Relaxed structures from a DFT study of interstitial W at the Frank partial of interstitial type in Si (Fd-3m)

They can include metastable forms and reference structures, such as a clean host or a free molecule. Learned potentials proposed many of the starting structures, and made any amorphous part.

The host after the guest has left (Si624), relaxed in r2SCAN:
624
Lattice="20.0514 -20.3168 -0.0005 20.2121 20.3168 -0.0013 0 0 15.3992" pbc="T T T"
Si 25.362 -12.411 0.017
Si 25.378 -10.071 0.047
Si 18.657 -9.759 0.024
Si 14.142 -9.137 0.018
Si 20.908 -9.019 0.036
Si 14.149 -6.751 0.049
Si 30.077 6.632 0.007
Si 25.597 6.782 0.048
Si 18.809 9.02 0.033
Si 25.6 9.18 0.007
Si 21.057 9.769 0.017
Si 14.332 10.047 0.045
Si 14.337 12.391 0.008
Si 27.665 -9.554 0.085
Si 27.662 -7.178 0.088
Si 20.928 -6.665 0.069
Si 29.934 -6.627 0.082
Si 23.214 -5.998 0.079
Si 16.385 -5.888 0.067
Si 29.963 -4.249 0.079
Si 23.243 -3.618 0.11
Si 16.395 -3.511 0.112
Si 25.575 -2.98 0.116
Si 11.805 -2.806 0.122
Si 18.675 -2.736 0.114
Si 21.065 2.75 0.114
Si 23.352 3.526 0.108
Si 16.468 3.601 0.128
Si 30.157 4.268 0.052
Si 23.36 5.909 0.063
Si 16.51 5.976 0.089
Si 9.787 6.546 0.122
Si 18.79 6.667 0.07
Si 12.053 7.123 0.105
Si 12.051 9.501 0.081
Si 25.221 -0.507 0.154
Si 18.718 -0.365 0.175
Si 20.993 0.379 0.163
Si 14.179 2.889 0.158
Si 9.764 4.152 0.172
Si 27.447 -0.706 0.268
Si 14.18 0.471 0.272
Si 28.192 2.929 0.267
Si 11.917 -0.295 0.426
Si 29.686 0.987 1.089
Si 8.283 -1.335 1.474
Si 5.993 -1.135 1.602
Si 5.938 1.126 1.66
Si 3.825 1.95 1.748
Si 37.788 1.981 1.741
Si 22.056 18.348 1.738
Si 19.723 -19.149 1.754
Si 6.382 -4.757 1.847
Si 8.502 -3.626 1.846
Si 35.649 -1.904 1.788
Si 33.473 -1.127 1.849
Si 33.501 1.137 1.83
Si 22.122 16.007 1.841
Si 19.906 19.157 1.76
Si 24.119 -16.07 1.877
Si 17.566 -15.994 1.862
Si 19.76 -15.205 1.869
Si 26.448 -13.266 1.941
Si 13.132 -13.106 1.921
Si 19.762 -12.873 1.908
Si 15.31 -12.177 1.919
Si 21.997 -12.151 1.922
Si 15.302 -9.831 1.944
Si 10.823 -9.541 1.909
Si 10.863 -7.168 1.898
Si 33.324 -4.741 1.898
Si 35.604 -4.224 1.871
Si 6.364 4.728 1.901
Si 33.409 4.91 1.924
Si 28.861 7.267 1.911
Si 22.21 9.03 1.945
Si 28.895 9.637 1.903
Si 24.438 9.89 1.928
Si 17.705 12.155 1.915
Si 24.437 12.249 1.891
Si 19.939 12.884 1.897
Si 26.616 13.236 1.873
Si 13.254 13.251 1.93
Si 19.927 15.216 1.856
Si 28.751 -10.465 2.015
Si 22.021 -9.816 1.959
Si 24.297 -9.199 1.974
Si 17.528 -8.996 1.955
Si 31.012 -7.534 2.007
Si 24.323 -6.835 2.003
Si 17.538 -6.639 1.989
Si 26.608 -6.241 2.022
Si 12.989 -6.015 1.978
Si 19.8 -5.876 2
Si 12.975 -3.583 2.037
Si 19.832 -3.514 2.032
Si 22.124 -2.787 2.046
Si 15.239 -2.731 2.045
Si 24.53 2.755 2.028
Si 19.907 3.529 2.036
Si 19.936 5.893 1.998
Si 26.752 6.071 1.985
Si 13.121 6.194 2.035
Si 22.201 6.667 1.982
Si 15.401 6.82 2.011
Si 8.702 7.476 2.032
Si 15.42 9.184 1.974
Si 17.693 9.818 1.955
Si 10.968 10.411 2.008
Si 26.69 -3.836 2.059
Si 29.006 -3.28 2.067
Si 22.122 -0.408 2.105
Si 17.579 0.423 2.109
Si 17.615 2.798 2.055
Si 10.799 3.147 2.132
Si 26.806 3.635 2.063
Si 13.081 3.79 2.074
Si 31.308 3.876 2.052
Si 28.717 -0.874 2.201
Si 15.312 -0.339 2.169
Si 24.384 0.355 2.168
Si 10.872 0.713 2.427
Si 31.376 1.63 2.639
Si 8.814 -0.068 3.337
Si 5.011 -1.923 3.549
Si 7.138 1.593 3.581
Si 34.735 1.965 3.605
Si 20.734 -18.346 3.691
Si 32.11 -1.527 3.704
Si 2.852 -1.161 3.655
Si 36.791 -1.15 3.667
Si 2.821 1.152 3.671
Si 36.858 1.164 3.679
Si 18.884 18.351 3.682
Si 20.833 -16.005 3.789
Si 23.05 -15.271 3.805
Si 16.515 -15.204 3.807
Si 23.084 -12.959 3.845
Si 16.463 -12.882 3.835
Si 18.671 -12.085 3.842
Si 11.969 -10.175 3.844
Si 7.575 -7.678 3.808
Si 9.712 -6.52 3.814
Si 5.177 -4.21 3.763
Si 9.726 -4.133 3.796
Si 32.316 -3.846 3.833
Si 7.448 3.874 3.823
Si 34.574 4.258 3.815
Si 32.144 7.793 3.839
Si 27.749 10.279 3.835
Si 21.055 12.111 3.826
Si 23.267 12.92 3.813
Si 16.615 12.963 3.835
Si 23.223 15.242 3.771
Si 16.634 15.28 3.793
Si 18.852 16.009 3.777
Si 25.363 -12.408 3.866
Si 25.381 -10.067 3.898
Si 18.671 -9.745 3.875
Si 27.666 -9.55 3.937
Si 14.137 -9.131 3.871
Si 20.919 -9.005 3.887
Si 27.669 -7.174 3.945
Si 14.147 -6.747 3.902
Si 20.944 -6.654 3.919
Si 29.932 -6.611 3.944
Si 23.224 -5.974 3.929
Si 16.385 -5.886 3.918
Si 29.972 4.377 3.898
Si 23.356 5.914 3.911
Si 16.511 5.976 3.939
Si 18.791 6.667 3.92
Si 29.973 6.715 3.872
Si 25.586 6.803 3.903
Si 18.81 9.019 3.882
Si 25.595 9.195 3.863
Si 12.052 9.504 3.934
Si 21.058 9.769 3.866
Si 14.333 10.049 3.897
Si 14.34 12.393 3.858
Si 30.024 -4.234 3.986
Si 23.279 -3.597 3.957
Si 16.397 -3.509 3.962
Si 25.575 -2.902 3.969
Si 11.803 -2.804 3.973
Si 18.678 -2.734 3.963
Si 18.719 -0.363 4.027
Si 20.992 0.381 4.022
Si 21.069 2.753 3.961
Si 14.178 2.888 4.008
Si 27.974 2.874 3.985
Si 23.358 3.53 3.951
Si 16.467 3.601 3.978
Si 9.763 4.152 4.022
Si 9.787 6.545 3.973
Si 12.053 7.125 3.957
Si 25.613 -0.478 4.054
Si 27.893 0.306 4.13
Si 14.178 0.47 4.122
Si 11.913 -0.295 4.276
Si 31.526 1.569 5.099
Si 8.278 -1.333 5.327
Si 33.651 -1.121 5.419
Si 5.988 -1.135 5.454
Si 5.932 1.125 5.511
Si 33.753 1.155 5.491
Si 19.749 -19.151 5.627
Si 35.776 -1.931 5.591
Si 3.82 1.95 5.6
Si 37.826 1.987 5.621
Si 22.056 18.346 5.59
Si 19.904 19.154 5.607
Si 24.118 -16.069 5.728
Si 17.59 -15.987 5.721
Si 19.779 -15.199 5.727
Si 13.121 -13.141 5.746
Si 6.381 -4.755 5.7
Si 33.35 -4.751 5.743
Si 35.633 -4.239 5.724
Si 8.501 -3.624 5.699
Si 31.252 3.783 5.74
Si 33.361 4.864 5.726
Si 24.435 12.252 5.746
Si 19.943 12.881 5.749
Si 26.614 13.239 5.73
Si 19.933 15.213 5.707
Si 22.126 16.004 5.692
Si 26.449 -13.264 5.791
Si 19.773 -12.868 5.762
Si 15.3 -12.191 5.76
Si 22.005 -12.146 5.775
Si 15.298 -9.841 5.79
Si 22.027 -9.81 5.809
Si 10.818 -9.533 5.768
Si 24.301 -9.19 5.824
Si 17.525 -9 5.803
Si 10.861 -7.163 5.754
Si 17.538 -6.642 5.837
Si 12.987 -6.013 5.83
Si 19.802 -5.875 5.846
Si 6.364 4.729 5.751
Si 19.935 5.894 5.849
Si 26.742 6.067 5.832
Si 22.199 6.667 5.834
Si 28.827 7.301 5.8
Si 22.209 9.031 5.796
Si 15.422 9.182 5.824
Si 28.883 9.662 5.781
Si 17.696 9.817 5.804
Si 24.434 9.895 5.785
Si 17.708 12.154 5.762
Si 13.264 13.245 5.789
Si 28.753 -10.463 5.865
Si 31.017 -7.525 5.857
Si 24.327 -6.826 5.85
Si 26.608 -6.217 5.864
Si 26.666 -3.809 5.884
Si 12.974 -3.582 5.888
Si 19.837 -3.513 5.88
Si 28.945 -3.164 5.893
Si 22.129 -2.788 5.884
Si 15.238 -2.731 5.894
Si 22.169 -0.411 5.928
Si 24.511 2.748 5.884
Si 17.616 2.798 5.904
Si 19.909 3.53 5.884
Si 26.769 3.619 5.894
Si 13.082 3.788 5.924
Si 13.123 6.192 5.884
Si 15.403 6.819 5.861
Si 8.703 7.478 5.882
Si 10.97 10.418 5.862
Si 15.31 -0.339 6.018
Si 24.45 0.347 5.953
Si 17.577 0.423 5.957
Si 10.799 3.146 5.982
Si 28.87 -0.711 6.13
Si 10.866 0.712 6.278
Si 30.907 0.169 6.918
Si 8.807 -0.066 7.19
Si 5.007 -1.922 7.404
Si 32.524 -1.533 7.396
Si 7.127 1.593 7.435
Si 34.672 1.96 7.45
Si 2.847 -1.162 7.51
Si 36.799 -1.139 7.515
Si 2.829 1.151 7.534
Si 36.814 1.175 7.531
Si 18.889 18.356 7.539
Si 20.746 -18.346 7.562
Si 20.842 -16.004 7.646
Si 16.489 -15.214 7.644
Si 5.176 -4.21 7.618
Si 9.725 -4.132 7.649
Si 32.258 -3.838 7.632
Si 34.534 4.253 7.637
Si 23.223 15.242 7.626
Si 16.65 15.273 7.646
Si 18.861 16.012 7.63
Si 23.057 -15.269 7.659
Si 23.089 -12.956 7.696
Si 16.45 -12.892 7.68
Si 25.368 -12.403 7.716
Si 18.662 -12.092 7.689
Si 11.968 -10.204 7.687
Si 25.386 -10.06 7.746
Si 18.665 -9.752 7.724
Si 14.131 -9.146 7.717
Si 20.913 -9.01 7.736
Si 7.569 -7.668 7.671
Si 14.145 -6.757 7.75
Si 9.71 -6.517 7.67
Si 7.446 3.873 7.673
Si 29.992 4.211 7.672
Si 30.001 6.598 7.678
Si 32.141 7.752 7.67
Si 18.811 9.019 7.734
Si 25.592 9.188 7.716
Si 21.06 9.768 7.72
Si 14.336 10.042 7.749
Si 27.737 10.291 7.703
Si 21.055 12.11 7.68
Si 14.346 12.384 7.709
Si 23.267 12.919 7.67
Si 16.62 12.957 7.686
Si 27.671 -9.538 7.782
Si 27.671 -7.156 7.785
Si 20.937 -6.66 7.767
Si 29.934 -6.572 7.782
Si 23.217 -5.978 7.776
Si 16.382 -5.891 7.765
Si 29.953 -4.171 7.801
Si 23.266 -3.602 7.804
Si 16.394 -3.513 7.809
Si 25.555 -2.9 7.812
Si 11.803 -2.805 7.824
Si 18.675 -2.737 7.808
Si 21.008 0.375 7.845
Si 21.063 2.749 7.811
Si 27.937 2.829 7.817
Si 23.344 3.527 7.803
Si 16.471 3.601 7.829
Si 23.35 5.911 7.765
Si 16.513 5.976 7.79
Si 9.787 6.543 7.821
Si 18.793 6.668 7.772
Si 25.582 6.79 7.756
Si 12.054 7.119 7.804
Si 12.055 9.495 7.778
Si 25.557 -0.475 7.909
Si 18.727 -0.366 7.864
Si 14.181 2.889 7.858
Si 9.761 4.149 7.872
Si 27.821 0.294 8.003
Si 14.175 0.471 7.969
Si 11.913 -0.295 8.124
Si 31.383 1.383 9.031
Si 8.274 -1.333 9.178
Si 5.983 -1.134 9.309
Si 33.659 1.17 9.333
Si 35.805 -1.934 9.447
Si 33.695 -1.093 9.364
Si 5.928 1.126 9.372
Si 22.05 18.35 9.447
Si 19.722 -19.149 9.484
Si 3.814 1.949 9.467
Si 37.789 1.982 9.479
Si 22.125 16.009 9.545
Si 19.897 19.157 9.468
Si 24.119 -16.071 9.582
Si 17.569 -15.992 9.563
Si 19.763 -15.206 9.573
Si 26.448 -13.265 9.64
Si 13.097 -13.188 9.588
Si 19.764 -12.874 9.61
Si 15.279 -12.219 9.605
Si 21.998 -12.152 9.623
Si 15.286 -9.863 9.637
Si 10.819 -9.554 9.611
Si 10.862 -7.177 9.6
Si 6.378 -4.751 9.558
Si 33.332 -4.721 9.564
Si 35.625 -4.24 9.561
Si 8.498 -3.623 9.551
Si 31.217 3.659 9.557
Si 6.364 4.728 9.602
Si 33.325 4.804 9.565
Si 28.857 7.231 9.616
Si 28.897 9.612 9.612
Si 24.439 9.883 9.644
Si 17.709 12.153 9.616
Si 24.436 12.245 9.602
Si 19.942 12.884 9.6
Si 26.611 13.242 9.589
Si 13.259 13.262 9.621
Si 19.934 15.216 9.561
Si 28.753 -10.464 9.708
Si 22.02 -9.817 9.657
Si 24.295 -9.198 9.672
Si 17.514 -9.014 9.651
Si 31.018 -7.533 9.682
Si 24.316 -6.836 9.697
Si 17.529 -6.654 9.685
Si 26.597 -6.229 9.71
Si 12.986 -6.021 9.678
Si 19.791 -5.885 9.694
Si 26.635 -3.824 9.726
Si 12.974 -3.587 9.737
Si 19.823 -3.522 9.727
Si 22.11 -2.797 9.729
Si 15.238 -2.734 9.743
Si 24.5 2.738 9.734
Si 19.915 3.529 9.739
Si 26.763 3.595 9.74
Si 19.939 5.892 9.702
Si 26.748 6.041 9.681
Si 13.123 6.191 9.734
Si 22.204 6.664 9.691
Si 15.403 6.817 9.712
Si 8.703 7.476 9.73
Si 22.21 9.028 9.651
Si 15.423 9.179 9.676
Si 17.696 9.816 9.656
Si 10.971 10.411 9.697
Si 28.913 -3.185 9.754
Si 22.129 -0.419 9.775
Si 24.393 0.337 9.796
Si 17.574 0.421 9.794
Si 17.62 2.797 9.756
Si 10.8 3.146 9.831
Si 13.082 3.788 9.773
Si 15.308 -0.34 9.861
Si 28.815 -0.739 10.006
Si 10.875 0.712 10.126
Si 30.84 0.108 10.91
Si 8.818 -0.067 11.036
Si 4.997 -1.916 11.258
Si 32.489 -1.568 11.289
Si 7.145 1.595 11.281
Si 34.589 1.947 11.319
Si 20.704 -18.35 11.428
Si 2.835 -1.158 11.369
Si 36.782 -1.139 11.391
Si 2.798 1.154 11.393
Si 36.749 1.176 11.386
Si 18.876 18.361 11.402
Si 20.824 -16.009 11.496
Si 23.044 -15.275 11.508
Si 16.476 -15.224 11.491
Si 23.079 -12.963 11.546
Si 16.44 -12.902 11.526
Si 18.652 -12.101 11.537
Si 11.968 -10.216 11.534
Si 9.713 -6.525 11.514
Si 5.17 -4.202 11.47
Si 9.728 -4.137 11.496
Si 32.257 -3.874 11.489
Si 7.45 3.876 11.522
Si 29.999 4.163 11.515
Si 34.52 4.244 11.484
Si 30.014 6.563 11.523
Si 32.141 7.737 11.517
Si 27.756 10.257 11.541
Si 21.052 12.113 11.531
Si 27.791 12.624 11.512
Si 23.263 12.924 11.518
Si 16.616 12.961 11.536
Si 23.219 15.247 11.478
Si 16.637 15.277 11.494
Si 18.85 16.015 11.479
Si 25.36 -12.412 11.566
Si 25.377 -10.072 11.594
Si 18.657 -9.761 11.572
Si 27.664 -9.556 11.629
Si 14.129 -9.154 11.565
Si 20.904 -9.021 11.584
Si 27.661 -7.181 11.626
Si 14.143 -6.763 11.598
Si 20.925 -6.671 11.615
Si 29.934 -6.634 11.614
Si 23.203 -5.996 11.624
Si 16.379 -5.896 11.615
Si 29.961 -4.261 11.603
Si 23.239 -3.621 11.649
Si 23.365 5.906 11.62
Si 16.512 5.973 11.64
Si 18.791 6.667 11.622
Si 25.61 6.761 11.622
Si 18.809 9.019 11.586
Si 25.606 9.166 11.573
Si 12.053 9.502 11.626
Si 21.057 9.77 11.57
Si 14.332 10.051 11.593
Si 14.34 12.397 11.551
Si 16.392 -3.517 11.66
Si 25.523 -2.935 11.656
Si 11.805 -2.807 11.672
Si 18.672 -2.74 11.659
Si 25.485 -0.512 11.734
Si 18.7 -0.368 11.709
Si 20.963 0.377 11.681
Si 21.074 2.749 11.67
Si 27.937 2.786 11.669
Si 14.18 2.888 11.707
Si 23.372 3.525 11.669
Si 16.469 3.599 11.678
Si 9.765 4.153 11.722
Si 9.788 6.546 11.671
Si 12.055 7.124 11.653
Si 27.725 0.239 11.84
Si 14.182 0.47 11.819
Si 11.918 -0.296 11.974
Si 8.284 -1.334 13.023
Si 31.289 1.344 12.967
Si 5.995 -1.132 13.152
Si 5.944 1.127 13.21
Si 33.578 1.16 13.224
Si 19.658 -19.147 13.349
Si 35.766 -1.93 13.32
Si 33.645 -1.103 13.264
Si 3.832 1.951 13.3
Si 22.032 18.354 13.304
Si 19.872 19.158 13.336
Si 24.119 -16.068 13.428
Si 17.547 -16.001 13.418
Si 19.746 -15.214 13.424
Si 13.097 -13.191 13.44
Si 10.863 -7.179 13.447
Si 6.382 -4.754 13.398
Si 33.331 -4.737 13.425
Si 35.619 -4.24 13.416
Si 8.502 -3.625 13.397
Si 37.701 1.971 13.358
Si 31.214 3.65 13.429
Si 33.325 4.797 13.416
Si 24.436 12.248 13.443
Si 26.614 13.238 13.424
Si 19.922 15.221 13.413
Si 22.115 16.012 13.394
Si 26.448 -13.265 13.49
Si 19.75 -12.883 13.46
Si 15.279 -12.222 13.455
Si 21.985 -12.164 13.473
Si 15.285 -9.864 13.487
Si 22.007 -9.831 13.506
Si 10.824 -9.556 13.457
Si 24.281 -9.22 13.522
Si 17.514 -9.016 13.501
Si 31.015 -7.537 13.542
Si 24.295 -6.864 13.544
Si 17.527 -6.655 13.536
Si 12.988 -6.021 13.526
Si 19.79 -5.888 13.545
Si 28.899 -3.363 13.535
Si 6.364 4.729 13.45
Si 19.937 5.891 13.549
Si 22.202 6.664 13.535
Si 28.889 7.206 13.476
Si 22.21 9.029 13.497
Si 15.42 9.184 13.522
Si 28.907 9.594 13.462
Si 17.692 9.82 13.506
Si 24.437 9.888 13.482
Si 17.703 12.158 13.468
Si 19.936 12.888 13.451
Si 13.257 13.251 13.476
Si 28.751 -10.464 13.561
Si 26.574 -6.284 13.557
Si 26.609 -3.897 13.55
Si 12.975 -3.587 13.586
Si 19.82 -3.526 13.582
Si 22.109 -2.799 13.58
Si 15.238 -2.734 13.593
Si 22.065 -0.42 13.607
Si 24.299 0.348 13.578
Si 24.543 2.738 13.611
Si 17.615 2.796 13.606
Si 19.908 3.527 13.586
Si 13.082 3.79 13.623
Si 26.785 6 13.557
Si 13.122 6.194 13.583
Si 15.401 6.82 13.559
Si 8.703 7.477 13.581
Si 10.969 10.409 13.553
Si 28.696 -0.992 13.707
Si 15.312 -0.34 13.718
Si 17.579 0.421 13.655
Si 10.8 3.147 13.681
Si 26.872 3.524 13.657
Si 10.875 0.712 13.975
Si 30.631 -0.095 14.664
Si 8.817 -0.068 14.885
Si 5.013 -1.922 15.098
Si 7.143 1.594 15.131
Si 20.741 -18.347 15.241
Si 32.429 -1.566 15.197
Si 2.855 -1.16 15.206
Si 2.826 1.151 15.219
Si 20.831 -16.006 15.34
Si 16.459 -15.231 15.348
Si 5.175 -4.209 15.313
Si 9.729 -4.135 15.344
Si 32.262 -3.882 15.349
Si 36.722 -1.136 15.275
Si 36.634 1.18 15.275
Si 34.43 1.939 15.256
Si 23.22 15.245 15.321
Si 18.839 16.021 15.332
Si 18.833 18.368 15.266
Si 23.048 -15.272 15.355
Si 23.082 -12.96 15.394
Si 16.432 -12.903 15.381
Si 18.647 -12.102 15.389
Si 11.982 -10.184 15.386
Si 9.713 -6.523 15.36
Si 7.449 3.875 15.372
Si 34.49 4.244 15.357
Si 32.184 7.782 15.38
Si 27.751 10.271 15.374
Si 21.053 12.112 15.376
Si 27.789 12.634 15.351
Si 23.265 12.922 15.362
Si 16.61 12.965 15.39
Si 16.628 15.283 15.354
